Relaxed surfaces of C48Li19Ga8 (P-3m1)

Miller indices refer to the conventional cell with roughly a = 4.3 Å, c = 47.8 Å. A slab's termination, or an adsorbate's site, needn't be the most stable one. Unless it was free, the lattice is the bulk crystal's, which may come from another functional.

A (10-11) slab (240 C, 40 Ga and 95 Li atoms), relaxed in r2SCAN+rVV10 with the first 101 atoms held:
375
Lattice="4.2979 0 0 2.149 47.7886 0 0 0 34.8324" pbc="T T F"
C 1.432 8.11 15.017
C 2.866 8.11 15.017
Li 4.298 39.843 15.008
Ga 2.149 24.911 15.086
C 2.864 41.645 15.149
C 5.732 41.645 15.149
C 1.432 11.722 15.3
C 2.866 11.722 15.3
Li 2.149 27.648 15.3
Li 4.298 43.472 15.292
C 2.866 45.29 15.434
C 5.73 45.29 15.434
Ga 2.149 30.403 15.515
Ga 4.298 15.646 15.607
C 0.717 0.759 15.688
C 3.581 0.759 15.688
Li 2.149 2.577 15.83
Li 4.298 18.401 15.822
C 3.581 34.327 15.822
C 5.015 34.327 15.822
C 0.715 4.404 15.973
C 3.583 4.404 15.973
Ga 4.298 21.138 16.036
Li 2.149 6.206 16.114
C 3.581 37.939 16.105
C 5.015 37.939 16.105
C 0.715 8.014 16.255
C 3.583 8.014 16.255
Li 4.298 23.946 16.255
Li 2.149 9.819 16.396
C 3.581 41.549 16.387
C 5.015 41.549 16.387
C 0.716 11.625 16.537
C 3.582 11.625 16.537
Li 4.298 26.556 16.459
Ga 4.298 29.441 16.684
C 3.582 45.193 16.67
C 5.014 45.193 16.67
Li 2.149 14.869 16.79
C 1.433 0.663 16.925
C 2.865 0.663 16.925
Li 4.298 32.234 16.902
Li 2.149 17.406 16.989
C 2.865 34.231 17.058
C 5.731 34.231 17.058
C 1.432 4.307 17.211
C 2.866 4.307 17.211
Ga 2.149 20.15 17.203
C 2.866 37.842 17.34
C 5.73 37.842 17.34
Li 2.149 22.88 17.416
C 1.432 7.917 17.493
C 2.866 7.917 17.493
Ga 2.149 25.61 17.629
C 2.866 41.452 17.622
C 5.73 41.452 17.622
C 1.433 11.529 17.775
C 2.865 11.529 17.775
Li 2.149 28.353 17.844
Li 4.298 13.526 17.93
C 2.865 45.097 17.908
C 5.731 45.097 17.908
Li 2.149 30.891 18.042
Ga 4.298 16.318 18.148
C 0.716 0.566 18.162
C 3.582 0.566 18.162
C 3.582 34.134 18.296
C 5.014 34.134 18.296
C 0.717 4.211 18.446
C 3.581 4.211 18.446
Li 4.298 19.204 18.373
Li 2.149 35.94 18.437
Li 4.298 21.813 18.577
C 3.583 37.746 18.578
C 5.013 37.746 18.578
C 0.717 7.821 18.728
C 3.581 7.821 18.728
Li 2.149 39.553 18.719
Ga 4.298 24.621 18.797
C 3.583 41.355 18.86
C 5.013 41.355 18.86
C 0.717 11.432 19.011
C 3.581 11.432 19.011
Li 4.298 27.358 19.011
Li 2.149 43.182 19.002
C 3.581 45 19.144
C 5.015 45 19.144
Ga 4.298 30.113 19.226
Ga 2.149 15.356 19.317
C 1.432 0.469 19.399
C 2.866 0.469 19.399
Li 4.298 2.287 19.541
Li 2.149 18.112 19.533
C 2.866 34.037 19.533
C 5.73 34.037 19.533
C 1.434 4.114 19.684
C 2.864 4.114 19.684
Ga 2.149 20.848 19.746
Li 4.298 5.916 19.824
C 2.866 37.649 19.816
C 5.73 37.649 19.816
Li 2.149 4.212 6.353
Li 2.149 7.84 6.648
Li 2.149 15.129 7.148
Li 2.149 11.593 7.181
C 1.502 2.415 7.344
C 2.796 2.415 7.344
C 1.488 5.983 7.516
C 2.81 5.983 7.516
Li 4.298 19.918 7.736
C 1.488 9.624 7.812
C 2.81 9.624 7.812
Ga 4.298 17.369 8.103
C 1.461 13.512 8.199
C 2.837 13.512 8.199
Li 4.298 33.549 8.31
C 0.706 1.957 8.424
C 3.591 1.957 8.424
Li 4.298 14.853 8.53
Li 2.149 32.274 8.549
Li 4.298 25.038 8.551
C 0.71 5.604 8.652
C 3.588 5.604 8.652
Ga 4.298 22.342 8.764
Li 4.298 27.936 8.837
C 0.709 9.228 8.943
C 3.589 9.228 8.943
Li 2.149 35.968 9.03
Li 2.149 39.732 9.111
C 0.726 12.835 9.232
C 3.572 12.835 9.232
Ga 4.298 30.865 9.277
Li 2.149 43.359 9.341
Li 2.149 18.046 9.411
C 1.433 1.561 9.581
C 2.865 1.561 9.581
Ga 2.149 21.106 9.552
C 2.856 33.969 9.655
C 5.74 33.969 9.655
C 1.433 5.257 9.821
C 2.865 5.257 9.821
Li 2.149 23.768 9.802
C 2.81 37.791 9.972
C 5.785 37.791 9.972
C 1.433 8.875 10.11
C 2.865 8.875 10.11
Ga 2.149 26.419 10.058
Li 2.149 29.39 10.311
C 2.81 41.447 10.253
C 5.786 41.447 10.253
C 1.434 12.429 10.402
C 2.864 12.429 10.402
Ga 4.298 16.915 10.602
Li 4.298 19.79 10.585
C 2.794 45.01 10.587
C 5.801 45.01 10.587
C 0.715 1.246 10.777
C 3.583 1.246 10.777
C 3.573 34.235 10.878
C 5.023 34.235 10.878
C 0.716 4.965 11.028
C 3.582 4.965 11.028
Li 2.149 32.248 11.136
Ga 4.298 25.359 11.225
C 3.588 37.928 11.162
C 5.007 37.928 11.162
C 0.717 8.581 11.316
C 3.581 8.581 11.316
Li 4.298 22.499 11.306
Li 4.298 14.398 11.442
C 3.589 41.564 11.445
C 5.007 41.564 11.445
Li 4.298 27.896 11.517
C 0.717 12.172 11.613
C 3.581 12.172 11.613
Ga 4.298 30.475 11.703
C 3.592 45.192 11.744
C 5.004 45.192 11.744
Ga 2.149 16.101 11.837
C 1.434 1.059 11.999
C 2.864 1.059 11.999
Li 4.298 2.949 12.071
C 2.869 34.363 12.104
C 5.726 34.363 12.104
Li 2.149 18.721 12.164
Ga 2.149 21.377 12.242
C 1.437 4.771 12.26
C 2.861 4.771 12.26
Li 4.298 6.608 12.352
C 2.865 38.022 12.377
C 5.731 38.022 12.377
C 1.437 8.382 12.547
C 2.861 8.382 12.547
Li 2.149 24.332 12.486
Li 4.298 10.201 12.673
Li 2.149 26.992 12.706
C 2.865 41.648 12.661
C 5.73 41.648 12.661
C 1.436 11.987 12.843
C 2.862 11.987 12.843
Ga 2.149 29.975 13.015
C 2.864 45.294 12.963
C 5.732 45.294 12.963
C 0.714 0.941 13.225
C 3.584 0.941 13.225
Li 4.298 17.275 13.215
C 3.581 34.385 13.347
C 5.015 34.385 13.347
Ga 4.298 20.405 13.418
C 0.714 4.635 13.497
C 3.584 4.635 13.497
C 3.581 38.063 13.618
C 5.014 38.063 13.618
C 0.714 8.238 13.783
C 3.584 8.238 13.783
Li 4.298 23.218 13.801
Li 2.149 14.08 13.889
Ga 4.298 25.961 13.886
C 3.582 41.684 13.902
C 5.014 41.684 13.902
C 0.713 11.842 14.073
C 3.585 11.842 14.073
Li 4.298 28.854 14.115
Li 4.298 31.727 14.071
C 3.584 45.334 14.199
C 5.012 45.334 14.199
C 1.435 0.846 14.458
C 2.863 0.846 14.458
Ga 2.149 16.649 14.502
C 2.86 34.375 14.582
C 5.735 34.375 14.582
Li 4.298 36.188 14.639
C 1.432 4.512 14.732
C 2.866 4.512 14.732
Li 2.149 19.47 14.69
Li 2.149 22.105 14.835
C 2.862 38.023 14.863
C 5.734 38.023 14.863
C 1.436 7.736 19.969
C 2.862 7.736 19.969
Li 2.149 23.654 19.998
Li 2.149 26.289 20.143
C 2.866 41.248 20.101
C 5.73 41.248 20.101
Li 4.298 9.572 20.193
C 1.437 11.385 20.251
C 2.86 11.385 20.251
Ga 2.149 29.11 20.33
C 2.863 44.913 20.375
C 5.733 44.913 20.375
C 0.714 0.425 20.634
C 3.584 0.425 20.634
Li 4.298 16.905 20.717
Li 4.298 14.032 20.761
C 3.585 33.917 20.759
C 5.011 33.917 20.759
C 0.716 4.076 20.931
C 3.582 4.076 20.931
Ga 4.298 19.798 20.947
Li 2.149 31.679 20.944
Li 4.298 22.541 21.032
C 3.584 37.521 21.049
C 5.012 37.521 21.049
C 0.717 7.696 21.215
C 3.581 7.696 21.215
C 3.584 41.125 21.335
C 5.012 41.125 21.335
Ga 4.298 25.354 21.414
C 0.717 11.374 21.486
C 3.581 11.374 21.486
Li 4.298 28.484 21.617
C 3.584 44.818 21.607
C 5.012 44.818 21.607
Ga 2.149 15.784 21.817
C 1.434 0.466 21.869
C 2.864 0.466 21.869
C 2.862 33.772 21.99
C 5.734 33.772 21.99
Li 2.149 18.767 22.127
C 1.433 4.111 22.171
C 2.865 4.111 22.171
Li 4.298 35.558 22.159
Li 2.149 21.427 22.346
C 2.861 37.377 22.285
C 5.735 37.377 22.285
C 1.433 7.737 22.455
C 2.865 7.737 22.455
Li 4.298 39.151 22.481
Ga 2.149 24.382 22.59
C 2.861 40.988 22.572
C 5.735 40.988 22.572
C 1.428 11.397 22.729
C 2.869 11.397 22.729
Li 2.149 27.038 22.669
Li 4.298 42.81 22.761
C 2.864 44.7 22.833
C 5.732 44.7 22.833
Ga 2.149 29.658 22.995
C 0.706 0.568 23.089
C 3.592 0.568 23.089
Ga 4.298 15.285 23.13
C 3.581 33.587 23.219
C 5.014 33.587 23.219
Li 4.298 17.864 23.316
C 0.709 4.195 23.387
C 3.589 4.195 23.387
Li 4.298 31.361 23.391
Li 4.298 23.26 23.526
C 3.581 37.178 23.517
C 5.014 37.178 23.517
Ga 4.298 20.401 23.608
C 0.709 7.831 23.671
C 3.588 7.831 23.671
Li 2.149 13.511 23.697
C 3.582 40.795 23.804
C 5.014 40.795 23.804
C 0.725 11.525 23.955
C 3.573 11.525 23.955
C 3.583 44.513 24.056
C 5.013 44.513 24.056
C 1.504 0.749 24.246
C 2.794 0.749 24.246
Li 4.298 25.97 24.248
Ga 4.298 28.844 24.231
C 2.864 33.33 24.431
C 5.732 33.33 24.431
Li 2.149 16.369 24.522
C 1.488 4.312 24.579
C 2.81 4.312 24.579
C 2.865 36.884 24.722
C 5.731 36.884 24.722
Ga 2.149 19.341 24.774
C 1.487 7.968 24.861
C 2.81 7.968 24.861
Li 2.149 21.992 25.03
C 2.865 40.502 25.011
C 5.73 40.502 25.011
C 1.442 11.791 25.178
C 2.856 11.791 25.178
Ga 2.149 24.653 25.281
C 2.865 44.198 25.251
C 5.731 44.198 25.251
Li 2.149 27.713 25.421
Li 2.149 2.401 25.491
Ga 4.298 14.894 25.555
C 3.572 32.924 25.6
C 5.024 32.924 25.6
Li 2.149 6.028 25.722
Li 2.149 9.791 25.802
C 3.589 36.531 25.889
C 5.007 36.531 25.889
Li 4.298 17.823 25.996
Ga 4.298 23.417 26.069
C 3.588 40.155 26.18
C 5.008 40.155 26.18
Li 2.149 13.485 26.284
Li 4.298 20.721 26.281
Li 4.298 30.907 26.303
C 3.591 43.802 26.408
C 5.004 43.802 26.408
Li 4.298 12.21 26.522
C 1.461 32.247 26.634
C 2.837 32.247 26.634
Ga 4.298 28.39 26.729
C 2.81 36.135 27.021
C 5.786 36.135 27.021
Li 4.298 25.842 27.096
C 2.81 39.776 27.316
C 5.786 39.776 27.316
C 2.796 43.344 27.488
C 5.8 43.344 27.488
Li 2.149 30.63 27.685
Li 2.149 34.166 27.651
Li 2.149 37.919 28.184
Li 2.149 41.547 28.479

A (01-11) slab (144 C, 24 Ga and 57 Li atoms), relaxed in r2SCAN+rVV10 with the first 95 atoms held:
225
Lattice="4.2979 0 0 -2.149 47.7886 0 0 0 27.4108" pbc="T T F"
C 0.715 5.564 11.438
C 3.583 5.564 11.438
Li 0 20.557 11.511
Li 2.149 3.737 11.581
C -0.716 35.487 11.589
C 0.716 35.487 11.589
C 0.717 1.919 11.723
C 3.581 1.919 11.723
Ga 0 17.671 11.737
Li 2.149 33.49 11.745
Li 0 14.879 11.955
Ga 2.149 30.697 11.963
C -1.432 46.449 11.977
C 1.432 46.449 11.977
C 1.433 12.882 12.111
C 2.865 12.882 12.111
Li 0 44.632 12.119
Li 2.149 27.812 12.189
C -1.434 42.805 12.262
C 1.434 42.805 12.262
C 1.432 9.27 12.394
C 2.866 9.27 12.394
Li 2.149 25.202 12.393
Li 0 41.002 12.403
C -1.434 39.195 12.544
C 1.434 39.195 12.544
Ga 2.149 22.394 12.612
C 1.432 5.66 12.676
C 2.866 5.66 12.676
Li 0 37.39 12.685
Li 2.149 19.658 12.826
C -1.433 35.583 12.827
C 1.433 35.583 12.827
C 1.433 2.016 12.959
C 2.865 2.016 12.959
Ga 2.149 16.903 13.041
Li 0 32.34 13.08
C -0.716 46.546 13.214
C 0.716 46.546 13.214
C 0.717 12.978 13.348
C 3.581 12.978 13.348
Li 0 29.803 13.278
Ga 0 27.059 13.492
C -0.717 42.902 13.5
C 0.717 42.902 13.5
C 0.717 9.367 13.629
C 3.581 9.367 13.629
Li 0 24.329 13.705
C -0.717 39.292 13.782
C 0.717 39.292 13.782
C 0.717 5.757 13.911
C 3.581 5.757 13.911
Ga 0 21.599 13.919
Li 0 18.855 14.133
C -0.717 35.68 14.063
C 0.717 35.68 14.063
C 0.716 2.112 14.197
C 3.582 2.112 14.197
Li 0 16.318 14.331
Ga 2.149 31.756 14.37
C -1.433 46.643 14.452
C 1.433 46.643 14.452
C 1.433 13.075 14.584
C 2.865 13.075 14.584
Li 2.149 29.001 14.585
Li 0 11.269 14.726
C -1.432 42.998 14.735
C 1.432 42.998 14.735
Ga 2.149 26.264 14.799
C 1.434 9.463 14.867
C 2.864 9.463 14.867
Li 0 7.656 15.008
Li 2.149 23.456 15.018
C -1.432 39.388 15.017
C 1.432 39.388 15.017
C 1.434 5.853 15.149
C 2.864 5.853 15.149
Li 2.149 20.846 15.222
Li 0 4.027 15.292
C -1.433 35.777 15.299
C 1.433 35.777 15.299
C 1.432 2.209 15.434
C 2.866 2.209 15.434
Ga 2.149 17.961 15.447
Li 0 33.78 15.456
Li 2.149 15.168 15.666
Ga 0 30.987 15.674
C -0.717 46.739 15.688
C 0.717 46.739 15.688
C 0.716 13.172 15.822
C 3.582 13.172 15.822
Li 2.149 44.922 15.83
Li 0 28.102 15.9
C -0.715 43.095 15.973
C 0.715 43.095 15.973
Li 2.149 43.463 6.266
Li 2.149 39.911 6.565
Li 2.149 36.266 6.949
Li 0 33.455 6.951
C -1.504 45.249 7.284
C 1.504 45.249 7.284
C -1.487 41.733 7.483
C 1.487 41.733 7.483
C -1.488 38.163 7.757
C 1.488 38.163 7.757
C -1.451 34.472 8.033
C 1.451 34.472 8.033
Li 0 27.914 8.138
Ga 0 30.742 8.177
C -0.705 45.662 8.379
C 0.705 45.662 8.379
Li 0 24.982 8.506
Li 2.149 32.468 8.54
C -0.709 42.073 8.631
C 0.709 42.073 8.631
Li 2.149 14.728 8.737
Li 2.149 10.901 8.792
C -0.709 38.502 8.906
C 0.709 38.502 8.906
Li 2.149 7.276 9.014
Li 0 19.459 9.02
Ga 0 22.218 9.077
C -0.723 34.972 9.171
C 0.723 34.972 9.171
Li 2.149 29.65 9.403
Ga 0 16.526 9.459
C -1.433 46.012 9.55
C 1.433 46.012 9.55
C 1.489 12.812 9.681
C 2.809 12.812 9.681
Ga 2.149 26.706 9.653
C -1.433 42.377 9.812
C 1.433 42.377 9.812
Li 2.149 23.958 9.91
C 1.489 9.18 9.977
C 2.809 9.18 9.977
Ga 2.149 21.238 10.034
C -1.434 38.795 10.089
C 1.434 38.795 10.089
C 1.493 5.647 10.256
C 2.805 5.647 10.256
Li 2.149 17.904 10.346
C -1.429 35.289 10.36
C 1.429 35.289 10.36
C 1.514 1.811 10.57
C 2.784 1.811 10.57
Ga 0 31.278 10.602
Li 0 28.616 10.793
C -0.713 46.284 10.753
C 0.713 46.284 10.753
C 0.708 12.837 10.883
C 3.59 12.837 10.883
Ga 0 26.009 11.026
C -0.715 42.633 11.024
C 0.715 42.633 11.024
C 0.708 9.209 11.174
C 3.59 9.209 11.174
C -0.716 39.036 11.306
C 0.716 39.036 11.306
Li 0 23.251 11.429
Li 0 25.407 15.982
C 0.716 9.623 16.105
C 3.582 9.623 16.105
C -0.708 39.449 16.237
C 0.708 39.449 16.237
C 0.715 6.025 16.387
C 3.583 6.025 16.387
Ga 0 22.65 16.384
C -0.708 35.821 16.528
C 0.708 35.821 16.528
Li 0 20.043 16.618
C 0.713 2.374 16.658
C 3.585 2.374 16.658
Ga 0 17.38 16.809
C -1.514 46.847 16.841
C 1.514 46.847 16.841
C 1.429 13.369 17.051
C 2.869 13.369 17.051
Li 2.149 30.754 17.065
C -1.493 43.012 17.155
C 1.493 43.012 17.155
C 1.434 9.863 17.322
C 2.864 9.863 17.322
Ga 2.149 27.42 17.376
C -1.489 39.479 17.434
C 1.489 39.479 17.434
Li 2.149 24.7 17.5
C 1.433 6.281 17.599
C 2.865 6.281 17.599
C -1.489 35.846 17.73
C 1.489 35.846 17.73
Ga 2.149 21.953 17.758
C 1.433 2.647 17.861
C 2.865 2.647 17.861
Li 2.149 19.008 18.008
Ga 0 32.132 17.951
C 0.723 13.686 18.24
C 3.575 13.686 18.24
Ga 0 26.44 18.334
Li 0 29.199 18.391
Li 2.149 41.382 18.397
C 0.709 10.157 18.505
C 3.589 10.157 18.505
Li 2.149 37.757 18.619
Li 2.149 33.931 18.674
C 0.709 6.585 18.78
C 3.589 6.585 18.78
Li 2.149 16.19 18.87
Li 0 23.676 18.905
C 0.705 2.996 19.031
C 3.593 2.996 19.031
Ga 0 17.916 19.234
Li 0 20.744 19.273
C 1.451 14.186 19.378
C 2.847 14.186 19.378
C 1.488 10.495 19.654
C 2.81 10.495 19.654
C 1.487 6.925 19.928
C 2.81 6.925 19.928
C 1.504 3.409 20.127
C 2.794 3.409 20.127
Li 2.149 12.393 20.462
Li 0 15.203 20.46
Li 2.149 8.747 20.846
Li 2.149 5.195 21.145

A (01-11) slab (240 C, 40 Ga and 95 Li atoms), relaxed in r2SCAN+rVV10 with the first 95 atoms held:
375
Lattice="4.2979 0 0 -2.149 47.7886 0 0 0 34.8324" pbc="T T F"
C 1.434 5.853 15.149
C 2.864 5.853 15.149
Li 2.149 20.846 15.222
Li 0 4.027 15.292
C -1.433 35.777 15.299
C 1.433 35.777 15.299
C 1.432 2.209 15.434
C 2.866 2.209 15.434
Ga 2.149 17.961 15.447
Li 0 33.78 15.456
Li 2.149 15.168 15.666
Ga 0 30.987 15.674
C -0.717 46.739 15.688
C 0.717 46.739 15.688
C 0.716 13.172 15.822
C 3.582 13.172 15.822
Li 2.149 44.922 15.83
Li 0 28.102 15.9
C -0.715 43.095 15.973
C 0.715 43.095 15.973
C 0.717 9.56 16.105
C 3.581 9.56 16.105
Li 0 25.492 16.104
Li 2.149 41.292 16.114
Ga 0 22.684 16.323
C -0.715 39.485 16.255
C 0.715 39.485 16.255
C 0.717 5.95 16.387
C 3.581 5.95 16.387
Li 2.149 37.679 16.396
Li 0 19.948 16.537
C -0.716 35.873 16.537
C 0.716 35.873 16.537
C 0.716 2.305 16.67
C 3.582 2.305 16.67
Ga 0 17.193 16.752
Li 2.149 32.63 16.79
C -1.433 46.836 16.925
C 1.433 46.836 16.925
Li 2.149 30.093 16.989
C 1.432 13.268 17.058
C 2.866 13.268 17.058
Ga 2.149 27.349 17.203
C -1.432 43.191 17.211
C 1.432 43.191 17.211
C 1.432 9.656 17.34
C 2.866 9.656 17.34
Li 2.149 24.619 17.416
C -1.432 39.582 17.493
C 1.432 39.582 17.493
C 1.432 6.047 17.622
C 2.866 6.047 17.622
Ga 2.149 21.889 17.629
Li 2.149 19.145 17.844
C -1.432 35.97 17.774
C 1.432 35.97 17.774
C 1.433 2.402 17.908
C 2.865 2.402 17.908
Li 2.149 16.608 18.042
Ga 0 32.046 18.08
C -0.716 46.933 18.162
C 0.716 46.933 18.162
C 0.716 13.365 18.295
C 3.582 13.365 18.295
Li 0 29.291 18.296
Li 2.149 11.559 18.437
C -0.717 43.288 18.446
C 0.717 43.288 18.446
Ga 0 26.554 18.51
C 0.715 9.753 18.578
C 3.583 9.753 18.578
Li 2.149 7.946 18.719
Li 0 23.746 18.729
C -0.717 39.678 18.728
C 0.717 39.678 18.728
C 0.715 6.143 18.86
C 3.583 6.143 18.86
Li 0 21.136 18.933
Li 2.149 4.317 19.002
C -0.716 36.067 19.01
C 0.716 36.067 19.01
C 0.717 2.499 19.144
C 3.581 2.499 19.144
Ga 0 18.251 19.158
Li 2.149 34.07 19.167
Li 0 15.458 19.376
Ga 2.149 31.277 19.385
C -1.432 47.029 19.399
C 1.432 47.029 19.399
C 1.433 13.461 19.533
C 2.865 13.461 19.533
Li 0 45.211 19.541
Li 2.149 28.392 19.61
C -1.434 43.385 19.684
C 1.434 43.385 19.684
Li 2.149 43.412 6.308
Li 2.149 39.813 6.593
Li 0 33.67 6.769
Li 2.148 36.132 7.069
Li 2.149 32.448 7.193
C -1.503 45.2 7.317
C 1.503 45.2 7.317
C -1.488 41.659 7.483
C 1.488 41.659 7.483
C -1.488 38.05 7.763
C 1.488 38.05 7.763
C -1.442 34.288 8.035
C 1.442 34.288 8.035
Ga 0 31.178 8.127
Li 0 28.219 8.153
Li 0.001 20.102 8.307
Li 0 25.309 8.327
C -0.706 45.631 8.407
C 0.706 45.631 8.407
Li 2.15 15.418 8.555
C -0.71 41.996 8.631
C 0.71 41.996 8.631
Ga 0 22.667 8.935
C -0.71 38.385 8.912
C 0.71 38.385 8.912
Li 2.148 7.917 9.127
Ga 0 17.636 9.08
Li 2.153 11.805 9.171
C -0.725 34.739 9.203
C 0.725 34.739 9.203
Li 2.149 4.262 9.364
Li 2.149 29.895 9.376
Ga 2.149 26.924 9.586
C -1.433 46 9.573
C 1.433 46 9.573
C 1.467 13.897 9.785
C 2.831 13.898 9.785
Li 2.149 24.255 9.766
Li 2.148 32.831 9.75
C -1.433 42.305 9.81
C 1.433 42.305 9.81
Ga 2.149 21.585 9.917
C 1.488 9.879 9.982
C 2.81 9.879 9.982
C -1.433 38.684 10.094
C 1.433 38.684 10.094
Li 0.001 15.297 10.17
C 1.488 6.193 10.262
C 2.81 6.193 10.262
Li 2.149 18.534 10.256
C -1.428 35.057 10.394
C 1.428 35.057 10.394
C 1.503 2.599 10.596
C 2.795 2.599 10.596
Ga 0 31.194 10.583
Li 0 28.629 10.807
C -0.715 46.292 10.774
C 0.715 46.292 10.774
C 0.722 13.364 10.892
C 3.575 13.365 10.892
Ga 0 26.088 10.905
C -0.716 42.566 11.024
C 0.716 42.566 11.024
Li 0 20.504 11.132
C 0.709 9.691 11.165
C 3.589 9.691 11.165
C -0.717 38.936 11.31
C 0.717 38.936 11.31
C 0.71 6.027 11.449
C 3.588 6.027 11.449
Li 0 23.309 11.405
Ga 0 17.64 11.647
C -0.717 35.276 11.618
C 0.717 35.276 11.618
C 0.706 2.38 11.747
C 3.591 2.38 11.747
Ga 2.149 30.9 11.955
C -1.434 46.464 11.998
C 1.434 46.464 11.998
C 1.434 13.168 12.112
C 2.864 13.168 12.112
Li 2.149 27.94 12.107
Li 0 44.571 12.064
Li 2.149 25.293 12.298
Li 0 40.898 12.344
C -1.437 42.742 12.259
C 1.437 42.742 12.259
C 1.433 9.553 12.376
C 2.865 9.553 12.376
Ga 2.149 22.421 12.517
C -1.436 39.111 12.544
C 1.436 39.111 12.544
Li 0 37.264 12.615
C 1.433 5.9 12.661
C 2.865 5.9 12.661
Li 0 32.824 12.722
Li 2.149 19.816 12.779
C -1.438 35.468 12.838
C 1.438 35.468 12.838
Ga 2.149 17.184 12.941
C 1.434 2.243 12.963
C 2.864 2.243 12.963
Li 0 29.989 13.23
C -0.714 46.571 13.225
C 0.714 46.571 13.225
C 0.715 13.12 13.342
C 3.583 13.12 13.342
Ga 0 27.118 13.432
C -0.714 42.871 13.497
C 0.714 42.871 13.497
C 0.717 9.476 13.615
C 3.581 9.476 13.615
Ga 0 21.595 13.831
Li 0 24.399 13.761
C -0.714 39.247 13.781
C 0.714 39.247 13.781
C 0.716 5.83 13.901
C 3.582 5.83 13.901
Li 0 16.047 13.943
Li 0 18.775 14.108
C -0.716 35.635 14.068
C 0.716 35.635 14.068
C 0.714 2.176 14.198
C 3.584 2.176 14.198
Ga 2.149 31.72 14.345
C -1.435 46.657 14.458
C 1.435 46.657 14.458
C 1.435 13.121 14.581
C 2.863 13.121 14.581
Li 2.149 28.991 14.562
Li 0 11.319 14.674
C -1.432 42.989 14.732
C 1.432 42.989 14.732
Ga 2.149 26.265 14.764
Li 0 7.694 14.936
C 1.436 9.49 14.862
C 2.861 9.49 14.862
Li 2.149 23.467 14.986
C -1.43 39.376 15.015
C 1.43 39.376 15.015
C 1.43 9.862 19.818
C 2.867 9.862 19.818
Li 2.149 25.772 19.847
Li 0 41.544 19.896
C -1.436 39.748 19.971
C 1.436 39.748 19.971
C 1.432 6.249 20.101
C 2.866 6.249 20.101
Ga 2.149 22.973 20.068
Li 0 37.919 20.159
Li 2.149 20.247 20.271
C -1.435 36.117 20.251
C 1.435 36.117 20.251
C 1.435 2.581 20.375
C 2.863 2.581 20.375
Ga 2.149 17.518 20.487
C -0.714 47.062 20.634
C 0.714 47.062 20.634
Li 0 30.463 20.724
C 0.716 13.603 20.764
C 3.582 13.603 20.764
Li 0 33.191 20.889
C -0.716 43.408 20.931
C 0.716 43.408 20.931
Ga 0 27.643 21.001
C 0.714 9.991 21.051
C 3.584 9.991 21.051
Li 0 24.839 21.071
C -0.717 39.762 21.217
C 0.717 39.762 21.217
C 0.714 6.367 21.336
C 3.584 6.367 21.336
Ga 0 22.12 21.401
C -0.715 36.119 21.49
C 0.715 36.118 21.49
C 0.714 2.667 21.607
C 3.584 2.667 21.607
Li 0 19.249 21.603
Ga 2.149 32.055 21.891
C -1.434 46.995 21.87
C 1.434 46.995 21.87
C 1.438 13.77 21.994
C 2.86 13.77 21.994
Li 0 16.415 22.111
Li 2.149 29.422 22.053
Li 0 11.974 22.218
C -1.433 43.338 22.171
C 1.433 43.338 22.171
C 1.436 10.127 22.288
C 2.862 10.127 22.288
Ga 2.149 26.817 22.315
Li 0 8.34 22.489
Li 2.149 23.945 22.534
C -1.433 39.686 22.456
C 1.433 39.686 22.456
C 1.437 6.496 22.573
C 2.861 6.496 22.573
Li 2.149 21.298 22.726
C -1.434 36.07 22.72
C 1.434 36.07 22.72
C 1.434 2.774 22.834
C 2.864 2.774 22.834
Li 0 4.667 22.768
Ga 2.149 18.338 22.878
C -0.706 46.858 23.085
C 0.706 46.858 23.085
C 0.717 13.962 23.215
C 3.581 13.962 23.215
Ga 0 31.599 23.185
Li 0 25.929 23.428
C -0.71 43.211 23.384
C 0.71 43.211 23.384
C 0.717 10.302 23.523
C 3.581 10.302 23.523
Li 0 28.735 23.701
C -0.709 39.547 23.667
C 0.709 39.547 23.667
C 0.716 6.672 23.808
C 3.582 6.672 23.808
Ga 0 23.151 23.927
C -0.722 35.874 23.94
C 0.722 35.873 23.94
Li 0 20.609 24.025
C 0.715 2.946 24.059
C 3.583 2.946 24.059
Ga 0 18.044 24.249
C -1.503 46.639 24.237
C 1.503 46.639 24.237
C 1.428 14.181 24.439
C 2.87 14.181 24.439
Li 2.149 30.704 24.576
C -1.488 43.046 24.571
C 1.488 43.045 24.571
C 1.433 10.554 24.739
C 2.865 10.554 24.739
Li -0.001 33.941 24.663
Ga 2.149 27.653 24.915
C -1.488 39.359 24.85
C 1.488 39.359 24.851
C 1.433 6.933 25.022
C 2.865 6.933 25.022
C -1.467 35.341 25.048
C 1.467 35.34 25.047
Li 2.149 16.407 25.082
Li 2.149 24.983 25.066
Ga 2.149 22.314 25.247
C 1.433 3.238 25.26
C 2.865 3.238 25.26
Li 2.149 19.343 25.456
Li 2.149 44.977 25.468
C 0.725 14.499 25.63
C 3.573 14.499 25.63
Li 2.145 37.433 25.661
Li 2.15 41.321 25.705
Ga 0 31.602 25.753
C 0.71 10.853 25.92
C 3.588 10.853 25.92
Ga 0 26.571 25.897
C 0.71 7.242 26.201
C 3.588 7.242 26.201
Li 2.148 33.821 26.277
C 0.706 3.607 26.426
C 3.592 3.607 26.426
Li 0 23.929 26.505
Li -0.001 29.136 26.525
Ga 0 18.06 26.705
Li 0 21.019 26.679
C 1.442 14.95 26.797
C 2.856 14.95 26.797
C 1.488 11.188 27.069
C 2.81 11.188 27.069
C 1.488 7.58 27.35
C 2.81 7.579 27.35
C 1.503 4.038 27.515
C 2.795 4.038 27.515
Li 2.149 16.79 27.639
Li 2.15 13.106 27.763
Li 0 15.568 28.063
Li 2.149 9.425 28.239
Li 2.149 5.826 28.525
